Relaxed structures: amorphous SiO2/HfO2 with an oxide layer of 50% Be and 50% Nd

Each slab has the added oxide between SiO2 below and HfO2 above. Learned potentials melted, quenched and relaxed it. DFT then relaxed only its middle, for up to 12 steps.

A slab (Be4Hf24Nd4O106Si24), relaxed in r2SCAN:
162
Lattice="10.5 0 0 0 10.5 0 0 0 29" pbc="T T F"
O 0.076 7.246 5.424
O 2.615 6.814 5.6
O 3.907 4.44 6.004
O 7.717 6.801 5.953
O 5.443 2.107 6.09
O 6.523 4.466 6.141
O 1.752 9.341 6.066
O 3.986 0.092 6.25
O 5.176 6.732 6.242
Si 1.427 7.761 6.175
Si 3.738 6.014 6.432
Si 9.23 7.217 6.353
O 6.92 10.473 6.436
O 9.103 8.836 6.539
Si 5.208 3.607 6.567
Si 6.545 5.991 6.709
Si 5.449 0.635 6.77
Si 2.524 10.424 6.997
O 1.488 1.186 7.223
Si 8.323 10.082 7.206
O 9.348 0.839 7.408
O 10.342 3.313 7.437
O 9.539 5.99 7.397
O 1.266 7.563 7.792
Si 0.108 1.765 7.918
O 3.376 6.123 8.017
O 5.057 3.62 8.184
Si 10.142 4.735 8.218
O 5.37 0.556 8.389
O 6.45 5.825 8.36
O 2.964 9.984 8.516
O 7.96 9.428 8.633
O 1.083 5.178 8.828
Si 2.001 6.512 8.788
Si 5.653 4.68 9.247
Si 4.172 0.146 9.395
O 0.305 1.786 9.509
O 9.276 4.548 9.589
O 6.613 3.855 10.243
O 4.632 5.463 10.207
Si 8.101 9.762 10.204
O 3.483 1.275 10.311
O 2.032 6.931 10.37
O 4.842 9.536 10.389
O 9.7 10.1 10.463
O 7.336 0.551 10.864
Si 10.395 1.015 10.853
O 7.555 8.494 11.013
Si 9.531 5.152 11.08
O 9.354 6.758 11.156
O 0.55 4.957 11.619
O 9.358 1.887 11.732
O 1.227 0.783 11.758
Si 2.88 0.932 11.778
Si 6.866 4.008 11.826
Si 4.498 5.827 11.78
Si 1.669 6.156 11.814
Si 4.643 9.046 11.935
O 8.389 4.512 12.045
O 4.552 7.426 11.988
Si 8.38 7.633 12.122
Si 7.869 1.364 12.175
O 3.03 5.338 12.238
O 3.175 9.841 12.255
O 6.831 2.55 12.524
O 5.691 4.934 12.509
O 3.424 1.961 12.818
O 9.28 8.784 12.949
O 1.248 7.116 13.04
O 7.487 6.83 13.128
O 5.644 9.54 13.058
O 8.098 0.548 13.545
Nd 1.199 9.574 13.859
Si 8.565 9.64 14.163
Be 5.92 9.052 14.478
Nd 3.496 2.362 15.001
O 7.394 8.916 14.959
O 1.621 1.03 15.069
Nd 7.239 5.646 15.099
O 3.541 6.428 15.175
Nd 1.115 6.303 15.332
O 9.733 9.706 15.276
O 8.686 3.936 15.576
O 9.181 6.803 15.622
O 2.157 8.548 15.581
O 4.946 8.784 15.596
O 2.338 4.201 15.688
O 5.142 4.159 15.71
Be 3.661 7.854 15.718
Be 3.77 5.108 15.857
Be 0.777 1.194 16.307
Hf 8.79 8.318 16.785
O 0.423 2.518 17.147
O 6.918 7.301 17.076
O 0.349 7.817 17.331
O 0.62 0.055 17.357
O 3.674 2.531 17.436
Hf 9.19 3.84 17.397
O 0.367 5.122 17.433
O 3.676 7.755 17.459
O 7.292 9.925 17.488
O 3.758 10.286 17.5
O 7.232 4.704 17.58
O 3.709 5.115 17.566
Hf 5.482 8.896 17.628
Hf 5.381 3.828 17.734
Hf 2 9.016 17.74
Hf 2.009 3.777 17.82
O 8.798 2.148 18.497
O 5.809 2.113 18.663
O 8.857 7.507 18.77
Hf 7.227 6.287 18.939
Hf 7.364 0.754 18.994
Hf 0.216 1.133 18.99
Hf 3.772 1.092 18.964
Hf 0.178 6.492 18.987
Hf 3.708 6.484 19.07
O 1.951 2.285 19.227
O 5.532 7.512 19.19
O 1.949 7.578 19.263
O 9.073 5.031 19.394
O 5.486 10.223 19.44
O 1.994 5.032 19.461
O 5.432 4.969 19.453
O 2.017 10.271 19.464
O 9.137 10.339 19.531
O 0.27 0.931 21.126
O 3.761 0.931 21.126
O 7.267 0.926 21.123
O 0.273 6.178 21.107
O 3.756 6.179 21.108
O 7.267 6.173 21.105
O 0.268 3.649 21.319
O 3.768 3.65 21.319
O 7.268 3.644 21.309
O 0.271 8.903 21.309
O 3.767 8.903 21.309
O 7.268 8.899 21.302
Hf 2.018 4.766 21.597
Hf 5.519 4.76 21.593
Hf 9.018 4.76 21.593
Hf 2.018 10.022 21.606
Hf 5.519 10.016 21.601
Hf 9.02 10.016 21.602
Hf 0.268 2.179 22.713
Hf 3.768 2.18 22.712
Hf 7.268 2.177 22.709
Hf 0.27 7.426 22.693
Hf 3.766 7.428 22.694
Hf 7.269 7.425 22.688
O 2.017 0.884 23.088
O 5.519 0.881 23.079
O 9.018 0.879 23.081
O 2.018 3.328 23.132
O 5.521 3.326 23.131
O 9.015 3.324 23.13
O 2.017 6.133 23.072
O 5.516 6.132 23.059
O 9.02 6.129 23.061
O 2.018 8.576 23.125
O 5.52 8.572 23.12
O 9.017 8.569 23.119

A slab (Be4Hf24Nd4O106Si24), relaxed in r2SCAN:
162
Lattice="10.5 0 0 0 10.5 0 0 0 29" pbc="T T F"
O 3.533 9.895 5.418
O 1.272 0.677 5.507
O 3.287 2.171 5.474
O 3.229 7.18 5.768
O 9.991 2.781 5.861
Si 2.821 0.724 6.021
O 2.45 4.68 5.985
O 9.232 0.253 6.21
O 5.011 3.895 6.162
Si 0.002 1.269 6.268
O 7.404 2.807 6.318
Si 3.462 3.5 6.381
Si 3.416 8.642 6.449
Si 2.376 6.126 6.679
Si 8.826 3.444 6.789
O 0.836 6.633 6.841
O 8.62 5.064 6.888
Si 6.089 3.212 7.165
O 1.993 8.897 7.245
O 7.237 9.408 7.336
O 4.726 8.61 7.382
Si 8.752 9.887 7.51
O 3.221 0.674 7.628
O 6.768 6.92 7.582
O 9.786 8.64 7.682
O 0.48 1.343 7.828
Si 0.744 7.982 7.771
O 5.498 1.942 7.988
O 3.233 3.182 7.98
Si 7.53 5.58 8.004
Si 6.188 8.374 8
O 6.457 4.384 8.217
O 3.021 6.167 8.194
O 9.069 2.975 8.331
Si 3.953 1.817 8.529
O 8.807 0.345 8.829
Si 9.789 1.639 8.888
O 1.091 7.618 9.304
O 8.358 5.891 9.375
Si 2.442 6.766 9.598
O 6.015 8.556 9.617
O 3.837 1.396 10.027
O 3.587 7.661 10.239
O 10.421 1.613 10.405
O 1.949 5.606 10.597
Si 4.943 8.289 10.845
Si 8.419 5.808 11.007
O 9.738 9.601 11.189
Si 4.42 0.856 11.423
O 9.871 5.05 11.441
O 5.974 1.331 11.53
O 7.186 4.879 11.482
Be 8.524 8.787 11.542
O 4.462 9.732 11.509
Si 9.958 0.593 11.609
O 8.417 7.285 11.676
Si 0.96 5.201 11.775
O 5.541 7.248 11.918
O 8.614 1.442 12.144
O 1.423 3.649 12.173
O 7.361 9.636 12.288
O 3.406 1.635 12.419
Si 7.162 0.734 12.454
O 3.934 4.268 12.457
Hf 5.684 5.221 12.797
Si 2.894 3.117 12.86
O 0.349 0.687 13.022
O 1.101 6.147 13.094
Nd 10.14 3.027 13.735
O 7.509 5.728 13.911
Nd 6.843 7.954 13.942
O 6.802 1.16 13.958
O 5.635 3.609 14.326
O 5.094 6.381 14.303
O 2.355 2.971 14.389
Si 0.196 0.116 14.638
Si 0.97 6.073 14.73
O 9.492 9.55 14.713
Si 6.685 2.497 14.87
O 8.144 3.259 14.853
O 3.954 0.832 15.002
O 10.227 5.029 15.002
Be 9.601 8.163 15.345
O 0.167 1.588 15.378
O 0.514 7.522 15.409
O 1.523 10.091 15.386
O 2.273 5.66 15.473
Hf 8.232 5.256 15.607
O 6.451 9.265 15.743
Hf 2.461 1.557 15.936
Nd 4.311 4.955 15.851
O 8.46 7.33 15.923
O 3.387 8.416 15.9
Hf 4.611 9.837 16.156
O 6.399 1.989 16.363
O 6.57 5.285 16.738
Hf 1.678 8.449 16.912
O 3.055 3.199 17.142
O 3.471 0.474 17.477
O 8.79 0.346 17.74
O 8.625 3.835 17.689
Nd 7.394 8.814 17.833
O 2.729 6.963 17.964
O 5.053 8.881 18.048
Hf 7.391 1.883 18.094
O 0.996 9.915 18.087
Be 1.42 6.296 18.544
O 0.327 7.334 18.518
Hf 7.048 4.975 18.674
O 6.328 0.386 18.814
O 6.2 3.29 18.919
O 1.077 4.835 18.855
O 6.236 6.786 18.947
O 0.845 2.239 19.039
Hf 2.661 3.509 19.027
Hf 4.404 0.141 19.241
Hf 10.171 0.332 19.164
Hf 4.317 7.252 19.245
Hf 9.945 3.743 19.274
O 8.802 2.02 19.747
O 3.602 5.306 19.694
O 9.111 8.948 19.735
O 3.514 1.89 19.8
O 8.72 5.38 19.791
Be 10.037 7.675 19.779
O 3.413 8.978 19.858
O 4.79 0.222 21.405
O 10.042 0.212 21.419
O 4.791 3.72 21.406
O 10.044 3.714 21.422
O 4.792 7.221 21.402
O 10.043 7.216 21.423
O 2.263 0.216 21.601
O 7.515 0.226 21.612
O 2.266 3.72 21.604
O 7.517 3.722 21.611
O 2.263 7.219 21.599
O 7.519 7.224 21.611
Hf 3.383 1.969 21.887
Hf 8.634 1.972 21.906
Hf 3.382 5.471 21.886
Hf 8.634 5.472 21.907
Hf 3.382 8.969 21.884
Hf 8.633 8.975 21.905
Hf 0.801 0.215 22.999
Hf 6.042 0.224 22.994
Hf 0.803 3.716 23.001
Hf 6.044 3.723 22.994
Hf 0.802 7.217 23.001
Hf 6.044 7.224 22.991
O 1.953 1.966 23.418
O 4.752 1.976 23.362
O 7.194 1.976 23.429
O 10.011 1.966 23.375
O 1.949 5.47 23.419
O 4.751 5.476 23.36
O 7.191 5.474 23.423
O 10.006 5.465 23.379
O 1.95 8.964 23.419
O 4.751 8.974 23.358
O 7.191 8.975 23.424
O 10.007 8.973 23.378

A slab (Be4Hf24Nd4O106Si24), relaxed in r2SCAN:
162
Lattice="10.5 0 0 0 10.5 0 0 0 28" pbc="T T F"
O 6.418 1.572 5.058
O 6.151 4.342 5.084
O 4.098 6.416 5.059
O 1.29 6.825 5.104
O 8.534 3.008 5.231
O 9.166 7.465 5.204
O 7.341 9.453 5.365
O 0.769 2.7 5.63
Si 6.956 3.012 5.628
O 6.619 6.899 5.635
O 4.811 10.078 5.623
O 10.021 4.987 5.693
Si 5.498 5.743 5.692
Si 6.309 0.128 5.818
Si 10.364 6.546 5.834
Si 2.75 7.057 5.798
Si 7.791 7.989 5.918
Si 9.867 3.431 6.039
O 2.774 8.665 6.029
O 2.642 0.963 6.088
Si 3.431 10.082 6.452
Si 2.055 2.389 6.586
O 3.116 3.634 6.607
O 5.06 5.32 7.198
O 2.64 6.227 7.192
O 6.863 2.955 7.261
O 6.517 0.387 7.403
O 10.346 6.828 7.445
O 8.091 8.083 7.526
O 9.66 3.035 7.613
Si 3.524 4.917 7.551
O 1.585 2.335 8.145
O 3.594 10.123 8.058
Si 6.589 1.735 8.288
Si 9.029 7.041 8.365
O 8.13 5.674 8.539
Si 0.158 2.603 8.829
O 5.109 1.658 9.087
O 3.361 4.473 9.063
Si 4.19 0.299 9.382
O 10.146 1.139 9.352
O 7.572 1.573 9.585
O 9.617 7.713 9.728
O 5.877 4.625 9.777
Si 7.326 5.378 9.942
O 0.054 3.618 10.042
O 5.096 9.616 10.062
Si 4.293 4.78 10.331
Si 8.937 1.003 10.397
O 2.996 0.609 10.454
O 7.064 6.754 10.743
O 1.085 9.322 10.817
O 8.117 4.343 10.906
Si 10.042 8.753 10.903
O 8.927 9.965 10.856
Be 9.388 3.49 10.969
O 3.879 6.113 11.092
O 4.216 3.613 11.478
O 8.968 2.069 11.632
Nd 6.352 2.808 11.646
Si 2.246 10.18 11.575
Si 5.114 9.502 11.673
O 5.738 0.41 12.172
Si 6.574 6.78 12.316
O 9.971 8.079 12.345
O 3.545 9.347 12.257
O 5.746 8.208 12.382
O 5.866 5.404 12.736
O 1.645 0.449 12.858
O 1.835 4.521 12.993
Hf 3.75 5.194 12.992
O 7.838 6.921 13.271
Si 9.357 7.256 13.589
Be 5.838 0.832 13.674
O 10.198 5.893 13.711
O 6.612 2.168 13.772
Si 0.805 4.808 14.159
O 3.336 6.79 14.173
O 10.034 10.448 14.307
Si 1.163 10.432 14.354
Hf 4.015 8.732 14.613
Nd 8.723 1.912 14.667
O 5.146 10.488 14.724
O 10.498 3.567 14.838
O 4.1 4.412 14.832
O 1.924 9.048 14.759
O 9.416 8.032 14.993
O 5.61 7.663 15.092
Be 9.15 9.565 15.335
Be 3.272 5.669 15.409
O 1.565 5.367 15.545
O 7.818 10.429 15.508
O 1.493 0.941 15.566
O 7.181 2.252 16.54
Hf 6.211 0.386 16.636
Nd 5.557 3.946 16.606
Nd 0.408 7.314 16.749
O 4.184 9.103 16.707
O 9.465 5.463 16.831
O 3.987 6.042 16.798
O 4.632 1.84 16.943
O 9.694 2.22 16.926
Hf 0.379 3.998 16.946
O 9.942 9.573 16.942
Hf 5.637 7.453 16.988
Hf 0.623 0.807 17.344
O 6.828 5.949 17.315
O 6.914 8.899 17.491
O 1.698 2.618 17.68
O 1.364 5.328 18.076
O 2.063 7.775 18.317
O 2.127 0.272 18.5
O 7.287 0.56 18.489
Hf 3.445 2.036 18.495
Hf 8.28 2.296 18.47
Hf 8.384 5.511 18.51
Hf 8.571 9.411 18.513
Hf 3.099 5.908 18.591
Hf 3.395 9.23 18.562
O 7.147 3.876 18.7
O 4.145 3.998 18.797
O 9.347 7.468 18.817
O 9.74 3.914 18.939
O 9.807 0.553 19.038
O 4.614 7.492 18.988
O 4.601 0.379 19.07
O 3.337 2.219 20.652
O 8.587 2.219 20.655
O 3.337 5.721 20.653
O 8.587 5.719 20.655
O 3.338 9.219 20.652
O 8.588 9.217 20.654
O 5.866 5.717 20.849
O 5.865 9.218 20.849
O 0.615 2.216 20.855
O 5.866 2.218 20.85
O 0.615 5.715 20.853
O 0.616 9.216 20.852
Hf 4.755 0.469 21.137
Hf 10.004 0.464 21.14
Hf 4.754 3.968 21.136
Hf 10.003 3.965 21.141
Hf 4.753 7.468 21.135
Hf 10.003 7.465 21.14
Hf 2.09 2.215 22.24
Hf 7.34 2.216 22.24
Hf 2.091 5.715 22.24
Hf 7.34 5.717 22.24
Hf 2.092 9.214 22.239
Hf 7.339 9.217 22.239
O 3.388 0.467 22.609
O 8.636 0.466 22.612
O 3.386 3.967 22.608
O 8.636 3.968 22.614
O 3.387 7.468 22.611
O 8.636 7.468 22.614
O 0.946 0.464 22.665
O 6.195 0.468 22.662
O 0.945 3.966 22.668
O 6.195 3.969 22.663
O 0.947 7.465 22.665
O 6.195 7.468 22.662

A slab (Be4Hf24Nd4O106Si24), relaxed in r2SCAN:
162
Lattice="10.5 0 0 0 10.5 0 0 0 29" pbc="T T F"
O 5.259 4.156 5.536
O 2.559 4.74 5.467
O 4.433 6.752 5.48
O 10.474 4.151 5.804
Si 4.066 5.213 5.914
O 2.59 8.597 5.913
O 5.955 1.586 6.021
O 5.133 9.379 5.976
O 7.864 3.404 6.214
O 10.284 9.016 6.191
Si 4.122 8.143 6.319
Si 6.244 3.152 6.401
Si 1.242 4.993 6.418
O 0.971 6.608 6.45
O 7.634 10.082 6.478
Si 6.064 0.06 6.635
Si 1.165 8.214 6.621
Si 9.262 3.897 6.878
Si 8.955 9.348 7.117
O 3.843 5.244 7.513
O 9.126 5.378 7.52
O 8.441 7.936 7.691
O 5.896 3.523 7.947
O 4.256 7.725 7.918
O 1.379 4.453 7.97
O 5.434 0.229 8.134
O 9.848 2.943 8.093
O 1.408 8.662 8.154
O 6.817 6.023 8.294
O 9.446 10.3 8.331
Si 8.358 6.497 8.371
Si 3.867 6.323 8.707
Si 6.134 4.733 9.008
Si 0.545 3.571 9.067
O 1.718 2.48 9.575
O 2.596 6.773 9.588
Si 1.76 8.181 9.647
Si 8.72 0.196 9.741
Si 5.636 0.623 9.662
O 7.268 0.943 9.749
O 4.872 5.522 9.7
O 4.52 1.786 9.921
O 8.664 6.659 9.957
O 6.9 4.043 10.246
O 10.493 4.319 10.409
O 0.376 7.801 10.363
O 2.388 9.394 10.438
O 9.74 1.183 10.537
Si 3.067 2.299 10.547
O 8.603 9.287 10.554
O 5.436 9.837 10.617
Si 9.359 7.874 10.792
O 3.294 3.711 11.248
Be 1.895 10.438 11.35
O 2.761 1.177 11.698
Si 6.981 3.937 11.845
Si 10.11 4.094 11.974
Si 10.109 1.184 12.121
Si 5.608 9.263 12.112
O 8.529 3.996 12.198
O 6.313 7.84 12.243
O 0.704 0.042 12.433
O 6.456 2.503 12.431
O 9.335 7.615 12.378
O 0.236 2.674 12.486
O 6.171 5.125 12.621
O 4.067 9.144 12.733
O 8.728 1.012 12.941
O 10.441 5.321 13.005
Be 6.704 6.6 13.008
O 6.322 10.438 12.994
Nd 3.904 4.501 13.118
O 3.043 6.567 13.172
Si 7.158 1.274 13.282
Si 9.53 6.569 13.569
Si 3.676 7.892 13.734
Nd 2.613 0.627 14.067
O 7.932 6.447 14.094
O 3.572 2.716 14.571
O 4.984 7.632 14.685
O 2.688 8.717 14.784
O 7.163 1.647 14.854
O 10.141 7.118 14.965
O 4.378 0.146 15.548
O 8.303 9.345 15.736
O 0.762 0.12 15.868
Hf 8.167 7.382 16.04
Hf 8.213 0.721 16.316
Hf 4.498 8.798 16.282
Nd 1.158 8.159 16.383
Nd 4.611 2.199 16.495
O 6.377 7.694 16.931
O 8.443 5.441 17.024
O 8.817 2.664 17.077
Be 7.846 3.957 17.075
O 3.267 7.358 17.084
O 6.536 0.785 17.305
O 6.313 3.657 17.309
O 2.354 2.231 17.542
O 2.7 9.836 17.524
Hf 1.142 0.626 17.714
O 9.459 7.771 17.66
Be 3.607 6.107 17.906
O 2.564 5.049 18.049
O 9.5 0.346 18.109
O 4.996 9.278 18.289
O 5.109 5.814 18.466
O 0.121 4.104 18.927
Hf 9.356 5.673 18.887
Hf 6.011 7.595 18.914
Hf 9.307 2.44 19.021
Hf 2.209 3.513 19.085
Hf 6.153 0.239 19.165
Hf 5.944 4.203 19.205
O 0.981 9.506 19.168
O 8.039 4.06 19.305
O 4.253 3.253 19.387
Hf 9.562 8.884 19.354
O 7.448 9.204 19.37
Hf 3.104 9.398 19.466
O 0.714 1.759 19.609
O 4.159 0.65 19.676
O 7.564 1.578 19.729
O 7.683 6.671 19.674
O 0.195 7.015 19.682
O 4.103 7.647 19.819
O 2.399 0.089 21.287
O 5.897 0.09 21.287
O 9.4 0.09 21.288
O 2.397 5.341 21.286
O 5.899 5.341 21.286
O 9.4 5.34 21.285
O 2.399 2.615 21.479
O 5.899 2.616 21.481
O 9.396 2.616 21.479
O 2.398 7.867 21.477
O 5.898 7.867 21.481
O 9.398 7.866 21.479
Hf 0.647 1.501 21.769
Hf 4.148 1.5 21.77
Hf 7.647 1.501 21.77
Hf 0.647 6.751 21.768
Hf 4.147 6.752 21.768
Hf 7.647 6.752 21.768
Hf 2.399 4.087 22.869
Hf 5.899 4.087 22.869
Hf 9.398 4.088 22.869
Hf 2.398 9.337 22.87
Hf 5.899 9.337 22.871
Hf 9.399 9.337 22.871
O 0.649 0.131 23.244
O 4.148 0.131 23.245
O 7.648 0.13 23.244
O 0.647 5.381 23.242
O 4.147 5.381 23.242
O 7.65 5.38 23.242
O 0.647 2.94 23.292
O 4.148 2.94 23.295
O 7.647 2.939 23.297
O 0.648 8.189 23.294
O 4.147 8.189 23.294
O 7.649 8.189 23.296

A slab (Be4Hf24Nd4O106Si24), relaxed in r2SCAN:
162
Lattice="10.5 0 0 0 10.5 0 0 0 29" pbc="T T F"
O 8.712 0.802 5.475
O 3.571 0.845 5.642
O 0.924 1.578 5.589
O 3.072 6.178 5.63
O 9.361 3.34 5.717
O 2.744 3.464 5.731
O 8.337 8.736 5.916
O 6.132 10.405 5.873
O 0.664 5.128 6.038
Si 9.87 1.815 6.054
O 8.807 6.131 6.126
O 4.128 8.732 6.101
Si 2.43 1.911 6.159
Si 7.721 10.218 6.218
Si 2.249 4.91 6.279
Si 4.583 10.281 6.4
Si 9.651 4.77 6.46
Si 3.612 7.319 6.687
Si 8.448 7.494 6.957
O 4.711 6.505 7.565
O 9.931 1.533 7.658
O 7.008 7.413 7.65
O 2.352 7.602 7.696
O 2.51 1.845 7.786
O 7.852 10.403 7.831
O 2.392 4.998 7.904
O 4.439 0.126 8.003
O 9.295 4.494 8.033
O 9.434 7.773 8.234
O 7.606 2.42 8.327
O 6.715 4.896 8.415
Si 6.062 6.389 8.425
Si 8.604 1.15 8.512
Si 2.115 6.365 8.735
Si 3.667 1.329 8.804
Si 7.96 3.932 8.785
O 4.771 2.489 9.18
O 0.65 6.225 9.36
Si 9.958 7.253 9.638
O 5.744 6.899 9.887
O 8.993 0.916 10.045
O 3.092 6.441 10.025
O 2.951 0.704 10.137
O 8.084 4.1 10.417
O 8.819 6.555 10.523
O 0.046 8.497 10.459
Si 4.52 6.203 10.709
Si 4.751 3.031 10.817
O 4.92 4.648 10.798
O 0.774 1.952 11.029
Si 9.861 1.252 11.351
Si 2.321 1.581 11.359
O 3.186 2.927 11.375
Si 8.241 5.37 11.441
O 5.689 2.241 11.846
O 4.662 7.086 12.045
Si 0.142 8.864 12.014
O 10.129 10.392 12.15
O 6.999 5.945 12.309
O 8.982 2.154 12.367
O 7.092 8.611 12.383
O 1.704 8.797 12.443
O 9.28 4.858 12.606
Si 6.171 7.326 12.66
O 2.396 0.852 12.83
O 9.688 8.041 13.019
Be 8.326 8.888 13.248
Si 9.236 3.396 13.418
Si 2.273 9.859 13.539
Nd 6.651 1.338 13.778
O 3.82 9.495 13.929
O 0.137 3.455 14.141
O 5.71 7.499 14.203
O 7.883 3.252 14.296
O 8.33 10.055 14.315
Nd 0.385 5.908 14.533
O 2.969 7.021 14.572
Si 4.236 8.069 14.646
O 1.247 9.94 14.771
O 2.112 4.612 15.293
Nd 1.783 2.436 15.547
O 4.99 4.86 15.64
Hf 9.802 9.782 15.628
O 5.813 1.71 15.838
O 9.772 7.814 15.808
O 10.407 1.204 16.099
Nd 7.037 4.34 16.228
O 9.573 5.269 16.235
Hf 3.445 5.812 16.168
O 4.464 8.203 16.241
Be 9.052 6.753 16.761
O 7.515 6.447 17.282
O 3.362 2.497 17.476
O 1.722 6 17.487
O 9.114 10.16 17.645
Hf 5.143 1.389 17.719
O 0.878 3.119 17.698
O 6.294 10.04 17.699
O 8.678 3.122 17.817
O 3.755 10.167 17.901
Hf 10.014 1.538 18.037
O 5.815 3.421 18.112
O 4.269 6.438 18.064
Hf 5.016 8.508 18.122
Hf 10.437 4.867 18.154
O 9.76 6.833 18.272
Be 5.21 4.676 18.952
Be 10.329 8.056 19.011
O 1.187 1.078 19.127
Hf 2.446 2.945 19.238
O 1.319 8.343 19.152
Hf 7.688 10.089 19.23
O 6.521 1.345 19.339
Hf 2.589 6.451 19.275
Hf 7.842 6.629 19.293
Hf 7.465 3.168 19.445
O 6.605 8.243 19.41
Hf 2.482 10.069 19.427
O 1.341 4.79 19.646
O 6.543 5.085 19.627
O 3.851 4.603 19.726
O 8.974 1.328 19.804
O 9.072 4.796 19.765
O 3.782 8.34 19.805
O 3.7 1.365 19.855
O 9.113 8.491 19.865
O 2.616 3.069 21.47
O 7.871 3.087 21.469
O 2.622 6.559 21.476
O 7.874 6.587 21.468
O 2.615 10.082 21.479
O 7.868 10.076 21.477
O 5.145 3.078 21.657
O 10.393 3.08 21.671
O 5.147 6.575 21.659
O 10.401 6.581 21.668
O 5.14 10.079 21.673
O 10.394 10.078 21.684
Hf 4.024 1.33 21.96
Hf 9.281 1.33 21.962
Hf 4.025 4.825 21.954
Hf 9.281 4.833 21.955
Hf 4.032 8.324 21.957
Hf 9.281 8.328 21.967
Hf 6.609 3.083 23.05
Hf 6.615 6.578 23.05
Hf 1.365 3.076 23.058
Hf 1.364 6.572 23.061
Hf 1.366 10.076 23.067
Hf 6.612 10.08 23.058
O 2.655 1.329 23.436
O 7.901 1.337 23.424
O 2.655 4.816 23.43
O 7.901 4.837 23.421
O 2.656 8.32 23.424
O 7.904 8.329 23.433
O 0.214 1.331 23.492
O 5.462 1.335 23.483
O 0.211 4.831 23.488
O 5.46 4.829 23.479
O 0.216 8.323 23.497
O 5.465 8.326 23.481

A slab (Be4Hf24Nd4O106Si24), relaxed in r2SCAN:
162
Lattice="10.5 0 0 0 10.5 0 0 0 29" pbc="T T F"
O 4.519 5.859 5.394
O 6.736 7.377 5.532
O 4.384 8.617 5.495
O 4.951 3.143 5.728
O 5.227 0.574 5.93
O 8.844 5.83 5.871
Si 5.155 7.275 5.916
O 8.979 3.137 6.07
O 2.621 10.382 6.182
O 0.638 4.596 6.327
Si 4.517 4.554 6.385
Si 4.161 9.939 6.402
Si 8.043 7.101 6.467
O 9.036 8.365 6.529
O 8.569 0.456 6.576
O 1.422 2.11 6.637
Si 9.541 4.578 6.586
Si 5.426 1.963 6.745
Si 8.461 1.982 7.091
O 3.075 4.313 7.078
Si 1.598 0.597 7.218
Si 1.624 3.633 7.192
O 6.899 2.22 7.311
Si 9.264 9.726 7.366
O 0.322 10.137 7.41
O 5.689 4.797 7.491
O 5.017 7.252 7.543
O 7.51 6.721 7.965
O 4.37 9.854 8.041
O 4.508 1.939 8.099
O 9.303 4.631 8.22
Si 6.006 6.187 8.264
O 9.339 2.092 8.473
O 2.257 0.732 8.696
O 1.1 3.578 8.745
O 8.564 9.489 8.833
Si 3.866 0.668 8.883
Si 10.008 3.449 9.105
O 5.868 6.161 9.854
O 4.136 0.562 10.421
O 7.956 1.052 10.393
Si 8.603 10.052 10.361
O 9.577 3.251 10.655
O 10.07 10.209 11.121
Si 8.418 2.29 11.32
O 7.748 9.057 11.293
Si 6.164 6.334 11.428
O 7.167 3.193 11.737
O 7.73 6.271 11.847
Si 4.49 0.829 11.964
O 5.599 7.768 11.992
O 5.919 0.104 12.135
O 4.634 2.458 12.084
O 5.361 5.076 12.094
Si 6.512 9.114 12.355
Si 5.748 3.546 12.457
Si 10.234 0.325 12.627
O 9.077 1.56 12.664
O 3.475 0.2 12.992
O 9.67 4.865 13.014
O 1.051 1.154 13.051
Si 8.636 6.037 13.199
Be 2.311 0.62 13.796
O 9.913 9.794 13.823
O 9.217 7.381 13.851
O 6.804 9.034 13.918
O 5.956 3.486 14.06
Nd 10.425 3.133 14.195
O 1.315 7.772 14.174
O 7.484 5.599 14.337
Si 10.362 8.337 14.522
Si 7.16 4.121 14.968
O 8.287 3.007 15.137
Nd 5.74 7.446 15.347
O 2.501 0.585 15.377
O 5.18 0.676 15.461
O 4.128 5.769 15.507
Nd 7.397 0.384 15.568
Be 3.94 10.318 15.689
O 0.055 1.463 15.86
O 0.518 4.505 15.875
Be 4.814 4.471 15.931
Nd 1.979 6.403 15.863
O 10.331 8.488 16.145
O 3.997 8.868 16.301
O 4.153 3.193 16.369
O 6.415 4.502 16.356
O 7.08 8.834 16.449
Si 1.392 0.957 16.548
Be 4.971 1.762 16.61
O 6.462 1.718 17.388
O 1.447 10.229 17.613
O 1.662 2.171 17.728
Hf 0.116 3.792 17.725
O 8.857 4.792 17.738
O 4.063 1.261 17.847
O 2.064 4.826 17.846
O 5.494 7.101 17.995
O 1.986 7.568 18.026
O 9.131 2.327 18.106
Hf 7.334 3.446 18.127
O 8.986 7.363 18.122
Hf 0.061 8.691 18.249
Hf 3.468 3.369 18.284
Hf 7.273 8.456 18.345
Hf 3.923 8.594 18.372
O 8.675 9.942 18.391
O 5.382 3.89 18.64
O 5.748 9.662 18.902
Hf 5.304 1.005 19.412
Hf 1.889 0.781 19.548
O 0.216 4.864 19.503
Hf 8.972 5.948 19.544
Hf 1.947 6.073 19.543
Hf 9.142 1 19.603
Hf 5.427 5.747 19.638
O 3.406 10.001 19.684
O 7.31 4.778 19.756
O 3.557 4.858 19.831
O 0.243 10.093 19.779
O 7.183 1.902 19.934
O 3.762 7.317 19.979
O 0.22 7.39 19.977
O 0.296 2.12 20.077
O 3.561 2.151 20.05
O 7.182 7.298 20.056
O 1.943 0.934 21.693
O 5.435 0.932 21.695
O 8.93 0.932 21.695
O 1.939 6.19 21.669
O 5.433 6.186 21.673
O 8.931 6.187 21.669
O 1.94 3.461 21.878
O 5.435 3.459 21.889
O 8.936 3.458 21.884
O 1.942 8.717 21.867
O 5.444 8.715 21.87
O 8.94 8.716 21.867
Hf 0.19 7.601 22.147
Hf 3.691 7.598 22.148
Hf 0.188 2.346 22.176
Hf 3.687 2.343 22.181
Hf 7.185 2.345 22.182
Hf 7.19 7.597 22.151
Hf 1.939 4.939 23.257
Hf 5.435 4.939 23.265
Hf 8.937 4.939 23.259
Hf 1.943 10.177 23.271
Hf 5.442 10.177 23.274
Hf 8.94 10.176 23.273
O 0.189 0.972 23.646
O 0.186 6.231 23.619
O 3.685 6.23 23.626
O 7.184 6.231 23.627
O 3.689 0.971 23.655
O 7.184 0.973 23.656
O 0.189 3.791 23.694
O 3.684 3.788 23.701
O 7.187 3.791 23.699
O 0.192 9.028 23.685
O 3.693 9.027 23.685
O 7.194 9.028 23.69
